Relaxed structures: Pb(111) on TaN-ended Ta2N(11−21) (ε-Fe2N structure)

The metal film is strained to fit the substrate, and the learned potential PET-MAD placed it. DFT then relaxed the substrate's upper half and the film's two nearest planes, with the rest of the film rigid.

The strained film alone (40 Pb atoms), relaxed in r2SCAN+rVV10:
40
Lattice="7.2167 0 0 -2.8489 14.1494 0 0 0 30.7143" pbc="T T F"
Pb 2.761 6.932 15.113
Pb -0.292 6.506 16.183
Pb 1.402 9.624 16.156
Pb 4.012 0.713 16.361
Pb 0.654 1.08 16.399
Pb 4.863 9.019 16.41
Pb 3.329 12.263 16.434
Pb 5.696 3.569 16.461
Pb 2.403 3.999 16.493
Pb -0.627 12.117 16.474
Pb 2.294 7.211 18.29
Pb 2.458 1.644 19.148
Pb -1.439 7.349 19.144
Pb 1.575 13.065 19.128
Pb 6.16 1.728 19.19
Pb 0.491 4.598 19.191
Pb 3.612 10.049 19.233
Pb 0.229 10.096 19.193
Pb -2.135 12.933 19.226
Pb 4.081 4.503 19.284
Pb 0.622 0.775 22.2
Pb 4.231 0.775 22.2
Pb 2.217 3.605 22.2
Pb 5.826 3.605 22.2
Pb 0.204 6.435 22.2
Pb 3.813 6.435 22.2
Pb -1.809 9.264 22.2
Pb 1.8 9.264 22.2
Pb -0.213 12.094 22.2
Pb 3.395 12.094 22.2
Pb 0.483 2.661 25.06
Pb 4.091 2.661 25.06
Pb 2.078 5.491 25.06
Pb 5.687 5.491 25.06
Pb 0.065 8.321 25.06
Pb 3.674 8.321 25.06
Pb -1.948 11.151 25.06
Pb 1.66 11.151 25.06
Pb -0.353 13.981 25.06
Pb 3.256 13.981 25.06

The substrate's slab alone (24 N and 48 Ta atoms), relaxed in r2SCAN+rVV10:
72
Lattice="7.2167 0 0 -2.8489 14.1494 0 0 0 30.7143" pbc="T T F"
N 6.233 2.823 5.509
N 2.696 5.732 5.5
N 4.808 9.898 5.509
N 1.272 12.807 5.5
N 2.428 1.993 6.25
N -0.888 6.657 6.272
Ta 1.23 6.898 6.319
N 1.003 9.068 6.25
N -2.313 13.731 6.272
Ta -0.195 13.973 6.319
Ta 4.594 2.221 6.433
Ta -0.627 4.531 6.443
Ta 3.169 9.295 6.433
Ta -2.051 11.605 6.443
Ta 0.334 1.699 6.528
Ta -1.09 8.774 6.528
Ta 2.252 4.109 6.603
Ta 4.216 6.408 6.634
Ta 0.828 11.184 6.603
Ta 2.791 13.482 6.634
N 4.171 0.513 7.636
N 2.747 7.588 7.636
Ta 4.566 4.19 8.512
Ta 3.141 11.264 8.512
Ta 2.63 1.798 8.577
Ta -0.744 6.535 8.568
Ta 1.205 8.873 8.577
Ta -2.169 13.609 8.568
N 2.437 3.913 8.749
N 1.012 10.988 8.749
Ta 5.608 1.317 8.951
Ta 0.323 3.675 8.95
Ta 2.253 6.033 8.95
Ta 4.183 8.392 8.951
Ta -1.102 10.75 8.95
Ta 0.828 13.107 8.95
N 2.186 0.202 9.929
N 6.064 4.921 9.909
N 0.762 7.277 9.929
N 4.639 11.996 9.909
Ta 0.672 1.397 10.906
Ta 2.636 3.751 10.883
Ta 4.545 6.093 10.89
Ta -0.752 8.472 10.906
Ta 1.211 10.826 10.883
Ta 3.121 13.168 10.89
N 5.786 1.165 11.14
N 4.362 8.239 11.14
Ta 5.628 3.311 11.245
Ta 4.204 10.386 11.245
Ta 3.678 0.937 11.301
Ta 0.317 5.659 11.281
Ta 2.253 8.011 11.301
Ta -1.107 12.733 11.281
N 2.136 2.181 12.268
N 0.711 9.256 12.268
Ta 6.002 1.037 13.228
Ta 0.628 3.438 13.153
Ta 2.575 5.771 13.171
Ta 4.577 8.111 13.228
Ta -0.796 10.513 13.153
Ta 1.151 12.846 13.171
Ta 1.605 0.533 13.449
Ta 3.693 3.016 13.411
Ta 5.526 5.312 13.439
Ta 0.18 7.608 13.449
Ta 2.268 10.09 13.411
Ta 4.101 12.387 13.439
N 5.766 3.152 13.602
N 0.449 5.518 13.586
N 4.342 10.226 13.602
N -0.975 12.593 13.586

The strained film alone (40 Pb atoms), relaxed in r2SCAN+rVV10:
40
Lattice="7.2167 0 0 -2.8489 14.1494 0 0 0 30.7143" pbc="T T F"
Pb 0.421 1.282 15.747
Pb 4.03 1.282 15.747
Pb 2.017 4.112 15.747
Pb 5.625 4.112 15.747
Pb 0.004 6.942 15.747
Pb 3.612 6.942 15.747
Pb 1.599 9.772 15.747
Pb 5.207 9.772 15.747
Pb -0.414 12.601 15.747
Pb 3.194 12.601 15.747
Pb 2.186 0.472 18.509
Pb 5.794 0.472 18.509
Pb 0.173 3.302 18.509
Pb 3.781 3.302 18.509
Pb 1.768 6.132 18.509
Pb 5.376 6.132 18.509
Pb -0.245 8.962 18.509
Pb 3.363 8.962 18.509
Pb -2.258 11.792 18.509
Pb 1.35 11.792 18.509
Pb 1.753 2.599 21.57
Pb 5.361 2.599 21.57
Pb -0.26 5.429 21.57
Pb 3.348 5.429 21.57
Pb 1.335 8.259 21.57
Pb 4.943 8.259 21.57
Pb -0.678 11.089 21.57
Pb 2.93 11.089 21.57
Pb -2.691 13.918 21.57
Pb 0.917 13.918 21.57
Pb 0.018 1.656 24.43
Pb 3.627 1.656 24.43
Pb 1.613 4.485 24.43
Pb 5.222 4.485 24.43
Pb -0.4 7.315 24.43
Pb 3.209 7.315 24.43
Pb 1.196 10.145 24.43
Pb 4.804 10.145 24.43
Pb -0.817 12.975 24.43
Pb 2.791 12.975 24.43
